Relaxed structures from a DFT study of one added water molecule (whole or as two hydroxyls) in amorphous Ga2O3

They can include metastable forms and reference structures, such as a clean host or a free molecule. Learned potentials proposed many of the starting structures, and made any amorphous part.

A periodic cell (72 Ga and 108 O atoms), relaxed in HSE06:
180
Lattice="12.8044 0 0 0 12.8044 0 0 0 12.8044" pbc="T T T"
O 8.636 8.973 -0.001
O 7.628 3.924 0.067
O 6.268 1.439 0.27
Ga 7.987 2.176 0.359
Ga 2.879 7.64 0.363
O 0.115 11.463 0.388
O 5.306 11.21 0.491
O 10.212 11.728 0.568
Ga 1.76 12.656 0.587
O 11.817 8.579 0.729
O 4.371 6.411 0.766
Ga 10.033 8.02 0.805
O 3.65 2.592 0.903
Ga 8.581 10.829 0.897
O 4.037 8.925 0.973
Ga 12.754 7.023 1.192
O 2.501 11.048 1.324
Ga 7.189 5.089 1.442
O 6.98 6.93 1.548
Ga 5.313 2.295 1.65
O 0.813 3.283 1.638
O 1.703 7.192 1.693
Ga 11.656 11.711 1.721
Ga 5.235 7.709 1.86
O 5.67 4.118 2.016
O 7.341 11.961 1.977
O 8.453 1.808 2.085
O 2.017 0.786 2.189
O 10.532 3.862 2.246
Ga 5.882 10.887 2.24
O 11.955 5.937 2.401
Ga 12.296 4.12 2.519
O 9.595 7.423 2.519
O 8.827 9.834 2.479
O 12.139 0.455 2.637
Ga 2.319 2.623 2.572
O 6.232 9.138 2.585
Ga 7.877 8.151 2.768
O 8.303 4.819 2.891
Ga 10.056 5.691 2.908
Ga 2.976 10.778 3.006
O 5.683 1.307 3.13
Ga 9.103 3.132 3.223
O 11.343 10.622 3.178
Ga 7.611 0.554 3.267
O 2.929 4.169 3.336
Ga 4.536 4.933 3.283
Ga 1.682 7.898 3.441
O 0.019 8.46 3.418
O 4.596 11.549 3.39
O 4.879 6.783 3.539
O 3.139 9.047 3.646
Ga 0.96 0.385 3.77
O 9.396 12.614 3.787
Ga 9.632 10.773 3.901
Ga 10.979 0.689 4.091
O 0.126 3.935 4.222
O 1.775 11.537 4.177
O 1.935 1.828 4.447
O 7.797 2.378 4.535
O 10.377 2.372 4.533
O 7.517 7.455 4.516
Ga 5.042 0.11 4.595
O 10.195 5.219 4.746
O 2.205 6.771 4.744
Ga 12.136 9.514 4.705
O 5.638 4.468 4.802
O 6.841 12.513 4.796
Ga 4.197 8.22 4.95
Ga 1.25 5.268 4.972
O 12.43 0.387 5.189
Ga 6.344 6.129 5.226
O 8.431 10.268 5.253
Ga 6.156 2.801 5.428
Ga 11.52 3.894 5.545
O 5.654 9.434 5.456
O 4.804 1.574 5.73
Ga 7.387 8.831 5.732
O 11.098 10.926 5.665
O 10.913 8.423 5.818
O 0.831 9.509 5.919
Ga 2.163 10.888 5.873
Ga 8.893 2.155 6.064
Ga 1.643 2.567 6.087
O 12.535 5.545 6.064
O 4.952 6.981 6.146
Ga 7.819 11.787 6.218
O 3.951 11.946 6.193
O 2.211 4.35 6.259
Ga 9.183 5.224 6.292
O 3.263 9.387 6.407
O 8.958 0.415 6.638
O 7.499 5.746 6.64
O 12.674 2.809 6.691
O 9.92 3.551 6.719
Ga 11.601 6.949 6.672
Ga 12.204 12.143 6.725
Ga 4.917 10.348 6.905
O 7.241 2.755 6.981
O 1.282 12.003 7.09
Ga 10.623 9.774 7.151
Ga 4.005 0.7 7.359
Ga 1.534 8.534 7.397
O 6.373 11.449 7.395
O 2.569 1.885 7.545
O 7.73 8.362 7.474
O 10.226 6.076 7.563
O 9.055 10.896 7.752
Ga 2.473 5.209 7.862
O 2.754 7.029 7.878
Ga 4.577 7.39 7.885
O 12.698 7.77 7.889
O 11.284 0.535 7.958
O 11.983 10.752 8.024
Ga 12.028 2.216 8.289
O 4.966 9.092 8.432
Ga 9.565 12.638 8.423
O 5.444 0.97 8.504
O 3.868 4.067 8.452
Ga 7.551 6.719 8.453
Ga 6.908 2.086 8.64
O 10.354 8.919 8.843
Ga 1.692 11.465 8.823
O 5.683 6.291 8.912
Ga 8.452 9.452 8.937
O 1.883 9.621 8.907
O 3.256 12.419 8.977
O 7.983 0.612 9.164
Ga 2.352 2.838 9.208
Ga 10.172 5.005 9.174
O 8.334 5.261 9.234
Ga 6.517 12.188 9.171
O 10.853 3.207 9.27
O 1.531 4.624 9.346
O 0.662 1.938 9.48
Ga 5.238 4.542 9.504
Ga 11.948 7.856 9.638
O 6.992 10.447 9.805
Ga 11.6 10.835 9.788
O 6.646 3.401 9.923
O 8.055 7.918 9.924
O 11.273 6.176 10.12
O 10.034 11.74 10.111
O 0.443 11.839 10.15
O 0.933 7.399 10.193
Ga 5.466 9.456 10.212
Ga 2.284 8.669 10.52
Ga 3.805 0.286 10.603
O 3.419 2.135 10.612
Ga 0.225 0.722 10.806
O 5.556 12.547 10.785
O 11.999 9.416 10.859
O 3.798 9.861 10.901
Ga 7.827 4.582 11.025
Ga 1.429 5.788 10.97
Ga 10.532 2.661 11.119
O 9.647 4.321 11.118
O 11.283 0.948 11.192
O 4.662 4.689 11.268
O 3.114 6.991 11.349
O 5.816 8.226 11.536
O 6.955 6.057 11.731
Ga 7.652 7.801 11.701
Ga 9.728 12.655 11.737
O 9.06 1.625 11.835
Ga 5.05 6.461 11.843
O 1.942 4.188 11.929
Ga 11.14 5.457 11.882
Ga 3.589 3.387 12.037
O 2.975 12.259 12.006
O 11.804 3.634 12.106
O 8.02 11.835 12.196
O 1.032 1.313 12.338
O 1.744 9.103 12.29
O 0.087 6.061 12.402
Ga 0.041 9.739 12.484
Ga 6.332 12.473 12.461
Ga 0.636 3.099 12.643
Ga 3.643 10.502 12.702
O 9.918 6.425 12.79

A periodic cell (72 Ga, 2 H and 109 O atoms), relaxed in r2SCAN:
183
Lattice="12.8044 0 0 0 12.8044 0 0 0 12.8044" pbc="T T T"
O 8.723 8.963 -0.001
O 6.298 1.364 0.301
O 10.11 6.328 0.349
Ga 2.914 7.615 0.296
O 0.176 11.506 0.359
Ga 8.014 2.123 0.467
O 5.356 11.139 0.516
O 10.23 11.746 0.591
Ga 1.857 12.695 0.595
O 4.413 6.403 0.728
O 3.635 2.539 0.836
O 11.906 8.545 0.854
O 4.04 8.902 0.944
Ga 10.084 8.162 0.963
Ga 8.588 10.868 0.985
Ga 0.011 6.901 1.083
Ga 7.059 5.157 1.183
O 2.597 11.106 1.317
O 7.057 7.061 1.449
Ga 5.291 2.237 1.612
O 1.764 7.032 1.623
O 0.829 3.313 1.66
Ga 11.718 11.826 1.662
O 5.687 4.06 1.906
Ga 5.263 7.721 1.872
O 7.33 11.916 2.054
O 2.044 0.806 2.217
O 8.464 1.864 2.203
O 10.522 3.772 2.202
Ga 9.985 5.62 2.167
Ga 5.81 10.888 2.328
O 12 5.908 2.376
O 8.285 4.885 2.538
O 8.984 9.776 2.471
O 12.168 0.543 2.625
Ga 2.346 2.631 2.571
Ga 12.266 4.061 2.563
O 9.71 7.419 2.66
O 6.25 9.141 2.68
Ga 7.906 8.141 2.841
Ga 2.738 10.56 3.023
O 5.612 1.252 3.109
O 1.081 9.429 3.071
O 11.48 10.647 3.07
Ga 4.633 4.831 3.233
Ga 7.614 0.56 3.302
O 2.996 4.149 3.295
Ga 1.985 7.848 3.271
Ga 9.041 3.334 3.393
O 5.09 6.616 3.463
O 3.531 8.823 3.55
O 4.46 11.428 3.467
Ga 0.981 0.418 3.795
H 11.085 7.771 3.778
O 9.435 12.543 3.757
Ga 9.801 10.726 3.958
Ga 10.972 0.679 4.061
O 12.744 3.826 4.296
H 12.611 7.412 4.326
O 1.794 11.605 4.282
O 11.81 8.02 4.409
Ga 12.614 9.843 4.405
O 1.894 1.883 4.468
Ga 4.957 0.08 4.576
O 10.316 2.268 4.621
O 7.743 2.351 4.565
O 1.288 6.893 4.595
O 7.58 7.422 4.559
O 9.703 4.742 4.75
O 5.666 4.429 4.8
O 6.783 12.512 4.795
Ga 4.597 8.575 4.995
Ga 0.817 5.264 5.081
O 12.398 0.313 5.183
Ga 6.285 6.16 5.171
O 8.505 10.285 5.21
Ga 6.111 2.779 5.458
Ga 11.26 3.744 5.591
O 6.052 9.5 5.649
O 11.232 10.7 5.573
O 4.749 1.587 5.719
Ga 7.93 8.651 5.903
O 0.968 9.531 5.924
O 12.048 5.514 6.042
Ga 2.306 10.967 5.961
Ga 8.837 2.019 6.083
Ga 1.542 2.609 6.093
O 4.879 7.052 6.06
O 2.003 4.455 6.227
O 9.931 8.278 6.242
Ga 7.753 11.703 6.165
O 3.987 12.019 6.236
O 3.494 9.521 6.293
Ga 8.921 4.943 6.421
O 8.921 0.289 6.629
O 12.586 2.803 6.736
O 7.325 5.744 6.713
Ga 11.147 6.956 6.683
Ga 12.212 12.101 6.733
O 9.822 3.339 6.928
O 7.199 2.73 7.006
Ga 5.062 10.377 6.981
O 1.272 12.017 7.127
Ga 10.551 9.763 7.168
Ga 3.987 0.759 7.36
Ga 1.306 8.477 7.421
O 2.515 1.928 7.525
O 6.404 11.54 7.477
O 9.955 5.916 7.655
O 7.611 8.345 7.691
Ga 2.441 5.241 7.827
O 2.66 7.077 7.764
Ga 4.523 7.436 7.819
O 12.404 7.801 7.777
O 9.026 10.815 7.795
O 11.242 0.493 7.952
O 11.933 10.722 8.007
Ga 11.948 2.179 8.328
O 3.831 4.098 8.347
Ga 9.529 12.582 8.423
Ga 7.489 6.677 8.537
O 4.906 9.105 8.473
O 5.373 0.99 8.573
Ga 6.866 2.06 8.662
O 1.829 9.596 8.857
Ga 1.665 11.463 8.857
O 5.576 6.331 8.951
O 3.223 12.423 8.978
O 10.375 9.019 9.062
Ga 8.448 9.389 9.089
O 7.984 0.616 9.196
Ga 2.274 2.824 9.193
Ga 6.546 12.176 9.242
O 1.493 4.622 9.306
Ga 10.055 4.929 9.257
O 8.185 5.157 9.315
O 10.831 3.177 9.384
Ga 5.183 4.531 9.438
O 0.614 1.907 9.504
Ga 11.865 7.839 9.678
Ga 11.513 10.713 9.801
O 6.523 3.338 9.947
O 6.987 10.41 9.883
O 0.897 7.373 10.032
O 8.112 7.811 10.076
O 10.007 11.728 10.128
O 11.131 6.192 10.167
Ga 5.431 9.44 10.231
O 0.391 11.784 10.16
Ga 2.231 8.665 10.485
Ga 3.834 0.321 10.564
O 3.404 2.162 10.561
Ga 0.218 0.665 10.839
O 5.564 12.517 10.812
Ga 1.434 5.777 10.89
O 3.754 9.851 10.908
Ga 7.731 4.474 11.047
O 12.033 9.381 10.957
Ga 10.514 2.632 11.209
O 9.607 4.333 11.206
O 4.63 4.696 11.216
O 11.29 0.924 11.273
O 3.076 6.968 11.272
O 5.793 8.184 11.529
Ga 5.025 6.444 11.782
Ga 7.614 7.786 11.839
Ga 9.729 12.635 11.752
O 9.049 1.598 11.888
O 1.928 4.193 11.906
Ga 11.118 5.413 11.886
O 6.955 5.989 11.911
Ga 3.579 3.383 12.006
O 3.034 12.291 11.991
O 11.791 3.624 12.179
O 8.035 11.796 12.237
O 1.058 1.313 12.344
O 0.08 6.074 12.266
O 1.725 9.013 12.287
Ga 6.342 12.425 12.488
Ga 0.078 9.749 12.564
Ga 0.65 3.09 12.663
Ga 3.681 10.516 12.708
O 7.536 3.793 12.792

A periodic cell (72 Ga, 2 H and 109 O atoms), relaxed in HSE06:
183
Lattice="12.8044 0 0 0 12.8044 0 0 0 12.8044" pbc="T T T"
O 8.715 8.937 0.002
O 6.314 1.357 0.31
O 10.122 6.308 0.339
Ga 2.915 7.625 0.299
O 0.177 11.489 0.381
Ga 8.019 2.13 0.47
O 5.362 11.148 0.514
O 10.232 11.742 0.597
Ga 1.855 12.688 0.596
O 4.406 6.408 0.731
O 3.652 2.539 0.822
O 11.9 8.531 0.834
Ga 10.084 8.133 0.936
O 4.052 8.9 0.935
Ga 8.592 10.871 0.994
Ga 0.013 6.896 1.072
Ga 7.066 5.149 1.19
O 2.607 11.106 1.321
O 7.046 7.043 1.463
Ga 5.297 2.235 1.608
O 1.754 7.068 1.622
O 0.826 3.309 1.661
Ga 11.716 11.812 1.675
O 5.697 4.054 1.91
Ga 5.261 7.714 1.877
O 7.334 11.911 2.059
O 2.037 0.807 2.214
O 8.462 1.87 2.206
O 10.533 3.768 2.217
Ga 9.994 5.611 2.154
Ga 5.816 10.884 2.322
O 11.999 5.901 2.354
O 8.304 4.874 2.526
O 8.964 9.774 2.477
O 12.17 0.52 2.642
Ga 2.341 2.626 2.57
Ga 12.273 4.064 2.57
O 9.707 7.413 2.634
O 6.249 9.136 2.668
Ga 7.904 8.132 2.83
Ga 2.746 10.574 3.03
O 5.62 1.248 3.101
O 1.081 9.458 3.102
O 11.463 10.638 3.08
Ga 4.646 4.824 3.235
Ga 7.612 0.564 3.295
O 3.024 4.124 3.285
Ga 1.969 7.87 3.276
Ga 9.049 3.331 3.398
O 5.09 6.609 3.463
O 4.475 11.43 3.465
O 3.525 8.826 3.55
Ga 0.982 0.416 3.801
H 11.078 7.778 3.75
O 9.438 12.544 3.76
Ga 9.784 10.728 3.95
Ga 10.976 0.67 4.073
O 12.734 3.848 4.305
H 12.593 7.411 4.313
O 1.831 11.628 4.294
O 11.798 8.021 4.382
Ga 12.595 9.833 4.423
O 1.869 1.896 4.462
Ga 4.97 0.08 4.572
O 10.319 2.258 4.627
O 7.745 2.354 4.568
O 1.254 6.89 4.564
O 7.579 7.431 4.556
O 5.676 4.432 4.803
O 9.692 4.723 4.759
O 6.792 12.516 4.792
Ga 4.598 8.587 4.99
Ga 0.792 5.28 5.104
O 12.401 0.302 5.189
Ga 6.284 6.166 5.171
O 8.52 10.291 5.232
Ga 6.116 2.78 5.457
Ga 11.25 3.742 5.591
O 6.054 9.505 5.643
O 11.242 10.7 5.584
O 4.758 1.583 5.71
Ga 7.928 8.657 5.899
O 0.972 9.524 5.934
O 12.025 5.521 6.049
Ga 2.308 10.966 5.966
Ga 8.836 2.016 6.08
Ga 1.534 2.621 6.089
O 4.884 7.067 6.051
O 1.983 4.468 6.236
Ga 7.754 11.713 6.165
O 3.995 12.02 6.247
O 9.943 8.281 6.258
O 3.503 9.531 6.284
Ga 8.919 4.933 6.428
O 8.917 0.293 6.637
O 12.581 2.806 6.735
O 7.331 5.749 6.707
Ga 11.138 6.955 6.714
Ga 12.215 12.096 6.74
O 9.817 3.332 6.927
O 7.196 2.726 7.003
Ga 5.068 10.383 6.973
O 1.272 11.999 7.137
Ga 10.545 9.772 7.174
Ga 3.988 0.763 7.354
Ga 1.298 8.482 7.439
O 2.519 1.939 7.515
O 6.413 11.537 7.476
O 9.949 5.904 7.66
O 7.619 8.345 7.683
Ga 2.444 5.244 7.832
O 2.66 7.078 7.757
Ga 4.519 7.445 7.805
O 12.405 7.794 7.795
O 9.031 10.82 7.808
O 11.24 0.493 7.95
O 11.927 10.722 8.014
Ga 11.944 2.18 8.324
O 3.831 4.106 8.347
Ga 9.528 12.585 8.428
Ga 7.485 6.679 8.528
O 4.904 9.109 8.462
O 5.375 0.985 8.562
Ga 6.859 2.06 8.658
O 5.574 6.334 8.925
O 1.832 9.596 8.869
Ga 1.665 11.462 8.867
O 3.211 12.435 8.989
O 10.373 9.026 9.073
Ga 8.443 9.393 9.081
O 7.977 0.618 9.191
Ga 2.274 2.822 9.189
Ga 6.544 12.179 9.238
O 1.507 4.624 9.312
Ga 10.052 4.93 9.265
O 8.187 5.175 9.325
O 10.833 3.18 9.383
Ga 5.182 4.544 9.431
O 0.612 1.907 9.495
Ga 11.865 7.841 9.689
Ga 11.505 10.713 9.802
O 6.526 3.356 9.925
O 6.973 10.411 9.875
O 0.899 7.372 10.041
O 8.101 7.821 10.062
O 10.014 11.741 10.134
O 11.128 6.194 10.171
Ga 5.424 9.434 10.221
O 0.387 11.79 10.158
Ga 2.228 8.663 10.496
Ga 3.832 0.32 10.57
O 3.401 2.162 10.555
Ga 0.214 0.67 10.831
O 5.568 12.533 10.809
Ga 1.442 5.776 10.894
O 3.757 9.844 10.915
Ga 7.73 4.48 11.046
O 12.038 9.386 10.954
Ga 10.516 2.629 11.205
O 9.607 4.325 11.2
O 4.627 4.702 11.208
O 11.291 0.926 11.27
O 3.068 6.967 11.285
O 5.788 8.168 11.507
Ga 5.024 6.439 11.795
Ga 7.606 7.786 11.818
Ga 9.735 12.634 11.762
O 9.064 1.595 11.907
O 1.926 4.182 11.905
Ga 11.129 5.398 11.879
O 6.957 5.992 11.913
Ga 3.579 3.383 11.997
O 3.039 12.291 11.997
O 11.794 3.616 12.172
O 8.041 11.791 12.246
O 1.051 1.306 12.341
O 0.087 6.06 12.263
O 1.722 9.015 12.288
Ga 6.35 12.425 12.481
Ga 0.077 9.745 12.563
Ga 0.65 3.082 12.665
Ga 3.691 10.519 12.713
O 7.533 3.794 12.786
